Relaxed point defects in PbMg38O39 (I4/m)

Each is one defect in a periodic cell, named by the atoms that it adds and removes. Nearby atoms may have rearranged, and its site needn't be the most stable one. Unless it was free, the lattice is the bulk crystal's, which may come from another functional.

Pb in place of one O atom (Mg38O38Pb2, charge -2), loosely relaxed in r2SCAN:
78
Lattice="5.4095 5.4095 -6.3644 5.4095 5.4095 6.3644 5.4095 -5.4095 -6.3644" pbc="T T T"
Pb 10.784 0.001 -10.383
Mg 8.369 1.612 -8.53
Mg 12.434 2.467 -8.522
O 8.57 -0.472 -8.339
O 10.355 2.243 -8.341
Mg 7.089 -2.877 -6.362
Mg 6.291 1.153 -6.425
O 8.35 1.636 -6.367
O 12.444 2.467 -6.361
O 5.9 3.029 -6.421
Mg 7.936 3.722 -6.373
O 9.984 4.198 -6.352
Mg 11.962 4.527 -6.424
O 13.843 4.918 -6.43
O 6.615 -0.824 -6.349
Mg 8.673 -0.434 -6.344
O 10.812 0.005 -6.263
Mg 10.375 2.142 -6.344
Mg 10.807 0.002 -4.379
Mg 4.889 -3.024 -4.332
O 7.177 -2.758 -4.262
O 8.699 -0.391 -4.297
Mg 8.385 1.632 -4.254
O 10.414 2.11 -4.292
Mg 5.937 3.062 -4.342
O 8.046 3.631 -4.266
Mg 13.843 4.878 -4.337
Mg 7.759 5.92 -4.335
O 4.527 -1.146 -4.225
Mg 6.665 -0.804 -4.241
Mg 4.142 0.828 -4.236
O 6.277 1.175 -4.224
Mg 12.434 2.43 -4.247
Mg 9.993 4.15 -4.243
O 11.964 4.537 -4.229
O 9.644 6.286 -4.221
Mg 11.624 6.673 -4.233
O 10.775 0.001 -2.565
O 6.618 -0.829 -2.16
Mg 8.719 -0.427 -2.171
Mg 2.081 0.437 -2.163
O 4.19 0.851 -2.156
Mg 10.377 2.088 -2.167
Mg 3.776 2.959 -2.158
O 9.968 4.197 -2.158
O 11.647 6.626 -2.157
Mg 11.24 8.73 -2.167
O 2.468 -1.631 -2.124
Mg 4.538 -1.199 -2.103
Mg 6.269 1.219 -2.101
O 8.331 1.649 -2.123
O 12.444 2.476 -2.122
Mg 7.881 3.772 -2.15
Mg 12.014 4.546 -2.102
Mg 9.597 6.277 -2.102
O 9.164 8.34 -2.124
O 5.875 3.198 -1.957
O 7.62 5.864 -1.958
Mg 5.49 5.367 -1.719
Mg 4.256 0.892 -0.052
O 10.311 2.388 -0.055
Mg 9.926 4.266 -0.051
O 2.385 0.501 -0.049
O 6.232 1.219 0.018
Mg 8.292 1.684 0.012
O 3.773 2.949 0.004
Mg 5.844 3.262 0.044
O 7.867 3.783 0.012
Mg 7.554 5.855 0.045
O 9.594 6.244 0.016
Mg 9.127 8.301 0.001
O 8.158 1.791 2.104
Mg 3.765 2.985 2.116
O 5.792 3.307 2.081
Mg 7.829 3.783 2.122
O 7.502 5.808 2.086
O 9.02 8.178 2.101
Pb 5.426 5.414 6.179

Pb in place of one O atom (Mg38O38Pb2, charge -4), loosely relaxed in r2SCAN:
78
Lattice="5.4095 5.4095 -6.3644 5.4095 5.4095 6.3644 5.4095 -5.4095 -6.3644" pbc="T T T"
Mg 8.326 1.649 -8.487
Mg 12.452 2.443 -8.547
O 8.59 -0.426 -8.319
O 10.345 2.217 -8.322
Mg 10.773 0.079 -8.146
Mg 6.971 -3.03 -6.36
Mg 6.325 1.1 -6.395
O 12.461 2.481 -6.362
Mg 11.944 4.508 -6.409
O 6.606 -0.861 -6.345
Mg 8.661 -0.483 -6.334
O 10.818 0.001 -6.311
O 8.423 1.573 -6.336
Mg 10.397 2.131 -6.326
O 6.14 2.936 -6.323
Mg 7.977 3.705 -6.329
O 10.031 4.144 -6.339
O 13.695 5.097 -6.34
Mg 4.804 -3.058 -4.338
O 7.196 -2.774 -4.286
O 8.713 -0.415 -4.294
O 10.447 2.103 -4.29
Mg 6.012 3.027 -4.33
Mg 13.837 4.964 -4.341
Mg 7.795 5.891 -4.349
O 4.527 -1.142 -4.181
Mg 6.667 -0.851 -4.229
Mg 4.15 0.834 -4.228
O 6.295 1.119 -4.19
Mg 8.42 1.603 -4.224
Mg 12.47 2.439 -4.248
O 8.094 3.597 -4.212
Mg 10.012 4.134 -4.214
O 11.961 4.549 -4.197
O 9.674 6.27 -4.203
Mg 11.619 6.688 -4.225
O 13.546 7.212 -4.209
Pb 5.419 5.382 -4.09
O 4.199 0.845 -2.152
O 12.515 2.537 -2.172
Mg 3.795 2.979 -2.193
O 9.128 8.286 -2.176
O 2.482 -1.644 -2.124
Mg 4.53 -1.211 -2.094
O 6.619 -0.862 -2.149
Mg 8.768 -0.46 -2.109
Mg 2.057 0.454 -2.115
Mg 6.287 1.192 -2.097
O 8.344 1.627 -2.129
Mg 10.42 2.059 -2.097
Mg 7.865 3.784 -2.137
O 9.985 4.202 -2.135
Mg 12.034 4.536 -2.095
Mg 9.603 6.286 -2.095
O 11.647 6.62 -2.137
Mg 11.218 8.763 -2.096
O 5.884 3.158 -1.984
O 7.638 5.863 -1.959
Pb 10.8 0.011 -0.297
Mg 4.277 0.904 -0.056
O 2.517 0.325 0.009
O 6.189 1.264 0.021
Mg 8.237 1.715 0.022
O 10.076 2.478 0.049
O 3.765 2.934 -0.006
Mg 5.825 3.291 0.005
O 7.799 3.836 0.015
Mg 9.896 4.309 -0.036
Mg 7.561 5.891 0.023
O 9.623 6.267 0.019
Mg 9.259 8.44 0.018
Mg 5.412 5.404 1.926
Mg 3.768 2.968 2.11
O 5.785 3.299 2.055
Mg 7.807 3.801 2.133
O 7.529 5.818 2.056
O 9.04 8.17 2.082
O 5.453 5.392 3.699

Pb in place of one O atom (Mg38O38Pb2, charge +3, atomic moments summing to 0.7 μB), loosely relaxed in r2SCAN:
78
Lattice="5.4095 5.4095 -6.3644 5.4095 5.4095 6.3644 5.4095 -5.4095 -6.3644" pbc="T T T"
Pb 10.822 0.016 -12.592
Pb 10.482 0.227 -9.438
O 8.566 -0.413 -8.557
O 10.308 2.237 -8.56
Mg 8.2 1.743 -8.491
Mg 12.473 2.517 -8.514
Mg 11.954 4.531 -6.458
O 13.925 4.961 -6.45
Mg 7.113 -2.841 -6.421
O 6.654 -0.83 -6.397
Mg 8.75 -0.409 -6.398
Mg 6.27 1.181 -6.411
O 8.339 1.643 -6.41
Mg 10.382 2.058 -6.394
O 12.456 2.493 -6.382
O 5.87 3.143 -6.409
Mg 7.947 3.713 -6.421
O 9.964 4.145 -6.414
O 10.803 0.014 -6.229
Mg 4.871 -2.96 -4.446
Mg 13.782 4.93 -4.444
O 6.983 -2.966 -4.298
O 4.489 -1.117 -4.314
Mg 6.658 -0.811 -4.287
O 8.717 -0.447 -4.264
O 6.279 1.183 -4.277
Mg 8.351 1.579 -4.316
O 10.362 2.087 -4.256
O 3.785 3.007 -4.289
Mg 5.898 3.085 -4.299
O 7.859 3.789 -4.316
Mg 9.99 4.155 -4.324
O 11.944 4.541 -4.285
Mg 7.731 5.889 -4.299
O 9.622 6.287 -4.284
O 13.673 7.118 -4.319
Mg 10.789 0.009 -4.232
Mg 4.193 0.867 -4.228
Mg 12.403 2.501 -4.226
Mg 11.609 6.636 -4.222
Mg 8.124 3.578 -2.329
Mg 4.525 -1.178 -2.165
O 6.609 -0.857 -2.189
Mg 8.68 -0.432 -2.174
O 10.807 0.012 -2.165
O 4.177 0.859 -2.164
Mg 6.258 1.177 -2.151
O 8.344 1.622 -2.171
Mg 10.42 2.091 -2.167
O 5.901 3.154 -2.162
O 9.991 4.179 -2.191
O 7.657 5.866 -2.159
O 11.631 6.647 -2.157
O 2.454 -1.628 -2.148
Mg 2.116 0.449 -2.145
O 12.475 2.502 -2.142
Mg 3.744 2.902 -2.147
Mg 11.996 4.562 -2.144
Mg 9.616 6.283 -2.149
O 9.138 8.345 -2.147
Mg 11.217 8.722 -2.146
Mg 6.4 4.754 -1.264
Mg 4.208 0.823 -0.065
Mg 8.23 1.704 -0.078
O 10.281 2.312 -0.091
O 7.751 3.851 -0.104
Mg 9.952 4.286 -0.094
Mg 9.144 8.319 -0.064
O 2.267 0.48 -0.047
O 6.221 1.208 -0.007
O 3.749 2.941 -0.025
O 9.589 6.286 -0.002
Mg 5.713 3.099 0.215
Mg 7.652 6.028 0.216
Mg 3.722 2.947 2.132
Mg 7.829 3.817 2.125
O 5.808 3.323 2.158
O 7.494 5.886 2.159

Pb in place of one O atom (Mg38O38Pb2, charge +1, atomic moments summing to 0.7 μB), loosely relaxed in r2SCAN:
78
Lattice="5.4095 5.4095 -6.3644 5.4095 5.4095 6.3644 5.4095 -5.4095 -6.3644" pbc="T T T"
Pb 10.809 0.01 -10.431
Mg 8.352 1.638 -8.512
Mg 12.448 2.477 -8.503
O 8.695 -0.434 -8.408
O 10.376 2.126 -8.4
O 5.874 3.109 -6.455
Mg 7.118 -2.841 -6.388
O 6.644 -0.82 -6.372
Mg 6.281 1.169 -6.423
O 8.343 1.644 -6.358
O 12.443 2.467 -6.363
Mg 7.952 3.704 -6.378
O 9.978 4.175 -6.363
Mg 11.973 4.536 -6.416
O 13.92 4.934 -6.448
Mg 8.698 -0.417 -6.319
Mg 10.382 2.122 -6.32
O 10.812 0.003 -6.211
Mg 4.971 -2.979 -4.316
O 7.165 -2.769 -4.273
Mg 6.675 -0.797 -4.254
Mg 10.811 0.003 -4.256
Mg 4.13 0.807 -4.254
O 3.639 2.778 -4.273
Mg 5.839 2.995 -4.307
O 7.945 3.718 -4.272
Mg 9.977 4.167 -4.254
Mg 13.823 4.829 -4.308
Mg 7.799 5.988 -4.307
Mg 11.647 6.657 -4.254
O 13.676 7.11 -4.273
O 4.53 -1.148 -4.246
O 8.743 -0.387 -4.236
O 6.274 1.16 -4.245
Mg 8.357 1.653 -4.246
O 10.391 2.091 -4.237
Mg 12.43 2.428 -4.247
O 11.958 4.53 -4.245
O 9.663 6.294 -4.245
O 10.812 0.004 -2.28
O 6.603 -0.846 -2.152
Mg 8.613 -0.447 -2.182
Mg 2.191 0.453 -2.183
O 4.201 0.854 -2.152
Mg 10.355 2.207 -2.183
O 9.952 4.214 -2.161
O 11.672 6.612 -2.161
Mg 11.269 8.618 -2.184
O 2.484 -1.651 -2.128
Mg 4.555 -1.225 -2.102
Mg 6.249 1.232 -2.101
O 8.32 1.658 -2.128
O 12.459 2.492 -2.127
Mg 3.764 2.937 -2.137
Mg 7.865 3.776 -2.145
Mg 12.038 4.567 -2.108
Mg 9.586 6.259 -2.109
O 9.164 8.333 -2.127
O 5.839 3.289 -2.034
O 7.517 5.848 -2.045
Mg 5.405 5.404 -1.689
Pb 10.813 0.002 -0.217
O 2.294 0.48 -0.085
Mg 4.24 0.88 -0.051
O 10.34 2.309 -0.093
Mg 9.933 4.249 -0.061
O 6.236 1.24 0.002
Mg 8.263 1.71 -0.012
O 3.771 2.948 0.002
Mg 5.832 3.291 0.047
O 7.871 3.773 0.006
Mg 7.516 5.834 0.046
O 9.569 6.238 -0.009
Mg 9.096 8.257 -0.024
Mg 3.781 2.987 2.118
O 5.822 3.325 2.128
Mg 7.857 3.764 2.118
O 7.47 5.804 2.128

Pb in place of one O atom (Mg38O38Pb2, charge -1, atomic moments summing to 0.8 μB), loosely relaxed in r2SCAN:
78
Lattice="5.4095 5.4095 -6.3644 5.4095 5.4095 6.3644 5.4095 -5.4095 -6.3644" pbc="T T T"
Pb 10.795 0.011 -10.42
Mg 8.358 1.625 -8.523
Mg 12.44 2.465 -8.519
O 8.628 -0.451 -8.357
O 10.365 2.186 -8.359
Mg 7.1 -2.864 -6.368
O 6.627 -0.821 -6.356
Mg 6.288 1.161 -6.422
O 8.349 1.636 -6.36
O 12.444 2.466 -6.359
O 5.894 3.058 -6.443
Mg 7.946 3.714 -6.373
O 9.986 4.187 -6.358
Mg 11.967 4.528 -6.422
O 13.864 4.923 -6.446
Mg 8.686 -0.427 -6.332
Mg 10.38 2.129 -6.332
O 10.812 0.004 -6.234
Mg 4.886 -3.025 -4.332
O 7.171 -2.766 -4.266
O 8.721 -0.389 -4.265
Mg 10.809 0.002 -4.309
O 10.418 2.092 -4.264
Mg 5.934 3.043 -4.334
O 8.041 3.639 -4.267
Mg 13.839 4.885 -4.335
Mg 7.772 5.924 -4.332
O 13.576 7.19 -4.265
O 4.528 -1.151 -4.234
Mg 6.664 -0.809 -4.246
Mg 4.144 0.823 -4.245
O 6.277 1.166 -4.233
Mg 8.382 1.636 -4.247
Mg 12.442 2.434 -4.245
Mg 9.995 4.152 -4.247
O 11.965 4.537 -4.234
O 9.648 6.286 -4.232
Mg 11.625 6.672 -4.244
O 10.804 0.002 -2.432
O 6.608 -0.838 -2.16
Mg 8.663 -0.439 -2.173
Mg 2.142 0.447 -2.173
O 4.198 0.851 -2.159
Mg 10.369 2.15 -2.173
Mg 3.774 2.956 -2.155
Mg 7.871 3.778 -2.15
O 9.966 4.206 -2.158
O 11.654 6.618 -2.159
Mg 11.254 8.673 -2.173
O 2.477 -1.64 -2.124
Mg 4.547 -1.218 -2.105
Mg 6.258 1.229 -2.102
O 8.327 1.651 -2.122
O 12.454 2.486 -2.121
Mg 12.033 4.557 -2.103
Mg 9.587 6.268 -2.103
O 9.163 8.336 -2.123
O 5.857 3.238 -1.987
O 7.58 5.86 -1.985
Mg 5.439 5.396 -1.714
Pb 10.816 0.003 -0.206
O 2.351 0.492 -0.079
Mg 4.246 0.889 -0.055
O 10.321 2.361 -0.078
Mg 9.927 4.258 -0.054
O 6.226 1.229 0.009
Mg 8.272 1.699 0.001
O 3.77 2.95 0.006
Mg 5.834 3.281 0.042
O 7.866 3.781 0.009
Mg 7.535 5.846 0.043
O 9.586 6.24 0.008
Mg 9.116 8.283 -0.003
Mg 3.765 2.98 2.119
O 5.791 3.323 2.103
Mg 7.832 3.78 2.121
O 7.49 5.805 2.104
O 9.034 8.184 2.098

Pb in place of one Mg atom (Mg37O39Pb2, charge +1, atomic moments summing to 1 μB), loosely relaxed in r2SCAN:
78
Lattice="5.4095 5.4095 -6.3644 5.4095 5.4095 6.3644 5.4095 -5.4095 -6.3644" pbc="T T T"
O 8.711 -0.411 -8.486
Mg 8.337 1.655 -8.481
O 10.403 2.08 -8.481
Mg 12.474 2.488 -8.469
Mg 10.807 -0.001 -8.421
Mg 7.047 -2.814 -6.365
O 6.639 -0.809 -6.364
Mg 8.711 -0.363 -6.364
O 10.82 0.004 -6.364
Mg 6.266 1.191 -6.365
O 8.338 1.637 -6.365
Mg 10.422 2.023 -6.364
O 12.485 2.463 -6.365
O 5.872 3.129 -6.364
Mg 7.928 3.642 -6.364
O 10.013 3.972 -6.364
Mg 12.04 4.498 -6.364
O 13.949 4.944 -6.364
Pb 16.175 5.374 -6.365
Mg 10.807 -0.002 -4.308
Mg 4.171 0.832 -4.308
Mg 12.474 2.487 -4.26
O 3.744 2.941 -4.27
Mg 4.99 -3.297 -4.194
O 7.074 -2.924 -4.245
O 4.575 -1.25 -4.248
Mg 6.641 -0.824 -4.248
O 8.711 -0.41 -4.243
O 6.267 1.241 -4.243
Mg 8.337 1.655 -4.248
O 10.403 2.08 -4.248
Mg 5.837 3.28 -4.199
O 7.905 3.754 -4.245
Mg 9.988 4.127 -4.194
O 12.036 4.575 -4.236
Mg 14.096 4.991 -4.195
Mg 11.701 6.659 -4.195
O 13.761 7.075 -4.236
Mg 7.488 5.824 -4.129
O 5.415 5.398 -4.04
O 9.562 6.251 -4.041
O 4.153 0.842 -2.323
Mg 4.579 -1.282 -2.171
Mg 8.686 -0.418 -2.17
Mg 2.079 0.414 -2.236
Mg 6.291 1.249 -2.17
Mg 10.4 2.112 -2.17
Mg 3.73 2.96 -2.167
Mg 11.247 8.69 -2.165
O 2.496 -1.656 -2.119
O 6.627 -0.834 -2.129
O 8.351 1.665 -2.128
O 12.483 2.485 -2.12
O 5.824 3.299 -2.096
Mg 7.913 3.753 -2.105
O 9.985 4.16 -2.117
Mg 12.051 4.585 -2.116
O 7.489 5.825 -2.079
Mg 9.581 6.241 -2.056
O 11.676 6.651 -2.122
O 9.154 8.35 -2.095
O 2.078 0.414 0
Pb 4.218 0.864 0
O 6.438 1.299 0
Mg 8.347 1.744 0
O 10.372 2.271 -0.001
O 3.695 3.107 0
Mg 5.859 3.389 0
O 7.901 3.779 0
Mg 9.964 4.22 0
Mg 7.489 5.825 0
O 9.566 6.237 0
Mg 9.118 8.262 0
O 5.824 3.299 2.096
Mg 7.913 3.753 2.105
O 7.489 5.825 2.078
Mg 3.731 2.96 2.167
O 5.415 5.399 4.039

One Pb vacancy (Mg76O78Pb, charge -2), relaxed in r2SCAN:
155
Lattice="10.819 0 0 0 -10.819 0 0 0 -12.7288" pbc="T T T"
Mg 2.011 -10.414 -10.68
Mg 10.414 -8.808 -10.68
Mg 5.41 -5.41 -10.687
Mg 0.405 -2.011 -10.68
Mg 8.807 -0.405 -10.68
O 4.174 -9.976 -10.598
Mg 6.259 -9.592 -10.631
O 8.327 -9.157 -10.609
O 1.661 -8.327 -10.609
Mg 3.736 -7.922 -10.635
O 5.836 -7.513 -10.632
Mg 7.922 -7.083 -10.635
O 9.976 -6.645 -10.598
Mg 1.227 -6.259 -10.631
O 3.306 -5.836 -10.631
O 7.513 -4.983 -10.631
Mg 9.593 -4.561 -10.63
O 0.843 -4.174 -10.598
Mg 2.897 -3.736 -10.635
O 4.983 -3.306 -10.631
Mg 7.083 -2.897 -10.635
O 9.158 -2.492 -10.609
O 2.492 -1.661 -10.609
Mg 4.561 -1.226 -10.631
O 6.645 -0.843 -10.598
O 0 0 -10.46
O 5.41 -5.41 -8.72
O 2.092 -10.395 -8.472
Mg 4.152 -9.991 -8.513
O 6.252 -9.59 -8.509
Mg 8.34 -9.174 -8.504
O 10.395 -8.727 -8.471
Mg 1.645 -8.34 -8.504
O 3.749 -7.898 -8.484
Mg 5.838 -7.539 -8.544
O 7.898 -7.07 -8.484
Mg 9.991 -6.667 -8.513
O 1.229 -6.252 -8.509
Mg 3.28 -5.838 -8.544
Mg 7.539 -4.981 -8.544
O 9.59 -4.567 -8.509
Mg 0.828 -4.152 -8.513
O 2.921 -3.749 -8.484
Mg 4.981 -3.28 -8.544
O 7.07 -2.921 -8.484
Mg 9.174 -2.479 -8.504
O 0.424 -2.092 -8.472
Mg 2.479 -1.645 -8.504
O 4.567 -1.229 -8.509
Mg 6.667 -0.828 -8.513
O 8.727 -0.424 -8.472
Mg 0 0 -8.476
Mg 2.07 -10.408 -6.365
O 4.148 -10.002 -6.365
Mg 6.268 -9.634 -6.365
O 8.351 -9.169 -6.364
Mg 10.408 -8.749 -6.364
O 1.65 -8.351 -6.364
Mg 3.708 -7.961 -6.364
O 5.873 -7.713 -6.365
Mg 7.962 -7.111 -6.364
O 10.002 -6.671 -6.364
Mg 1.185 -6.268 -6.365
O 3.105 -5.873 -6.365
Pb 5.41 -5.41 -6.365
O 7.714 -4.946 -6.365
Mg 9.634 -4.551 -6.364
O 0.817 -4.148 -6.365
Mg 2.858 -3.708 -6.365
O 4.946 -3.106 -6.365
Mg 7.111 -2.858 -6.365
O 9.169 -2.468 -6.365
Mg 0.411 -2.07 -6.365
O 2.469 -1.65 -6.365
Mg 4.551 -1.185 -6.365
O 6.671 -0.817 -6.365
Mg 8.749 -0.411 -6.364
O 0 0 -6.364
O 2.092 -10.395 -4.257
O 10.395 -8.727 -4.257
O 0.424 -2.092 -4.257
O 8.727 -0.424 -4.257
Mg 0 0 -4.253
Mg 4.152 -9.991 -4.216
O 6.252 -9.59 -4.22
Mg 8.34 -9.174 -4.224
Mg 1.645 -8.34 -4.225
O 3.749 -7.898 -4.245
Mg 5.838 -7.539 -4.185
O 7.898 -7.07 -4.245
Mg 9.991 -6.667 -4.216
O 1.229 -6.252 -4.22
Mg 3.28 -5.838 -4.185
Mg 7.539 -4.981 -4.185
O 9.59 -4.567 -4.22
Mg 0.828 -4.152 -4.216
O 2.921 -3.749 -4.245
Mg 4.981 -3.28 -4.185
O 7.07 -2.921 -4.245
Mg 9.174 -2.479 -4.225
Mg 2.479 -1.645 -4.225
O 4.567 -1.229 -4.22
Mg 6.667 -0.828 -4.216
O 5.409 -5.41 -4.009
O 0 0 -2.268
O 4.174 -9.976 -2.131
Mg 6.259 -9.593 -2.098
O 8.327 -9.158 -2.12
O 1.661 -8.327 -2.12
Mg 3.736 -7.922 -2.094
O 5.836 -7.513 -2.097
Mg 7.922 -7.083 -2.094
O 9.976 -6.645 -2.131
Mg 1.227 -6.259 -2.099
O 3.306 -5.836 -2.097
O 7.513 -4.983 -2.097
Mg 9.593 -4.561 -2.098
O 0.843 -4.174 -2.131
Mg 2.897 -3.736 -2.094
O 4.983 -3.306 -2.097
Mg 7.083 -2.897 -2.094
O 9.158 -2.492 -2.12
O 2.492 -1.662 -2.12
Mg 4.561 -1.227 -2.098
O 6.645 -0.843 -2.131
Mg 2.012 -10.414 -2.049
Mg 10.414 -8.808 -2.049
Mg 5.41 -5.41 -2.042
Mg 0.405 -2.012 -2.049
Mg 8.808 -0.405 -2.049
O 2.226 -10.372 0
Mg 4.175 -9.977 0
O 6.233 -9.572 0
Mg 8.405 -9.211 0
O 10.372 -8.593 0
Mg 1.608 -8.405 0
O 3.757 -7.888 0
Mg 5.843 -7.516 0
O 7.889 -7.062 0
Mg 9.977 -6.644 0
O 1.247 -6.232 0
Mg 3.303 -5.843 0
O 5.41 -5.41 0
Mg 7.516 -4.976 0
O 9.572 -4.587 0
Mg 0.842 -4.175 0
O 2.931 -3.757 0
Mg 4.976 -3.303 0
O 7.062 -2.931 0
Mg 9.211 -2.414 0
O 0.447 -2.226 0
Mg 2.414 -1.608 0
O 4.587 -1.247 0
Mg 6.644 -0.842 0
O 8.593 -0.447 0
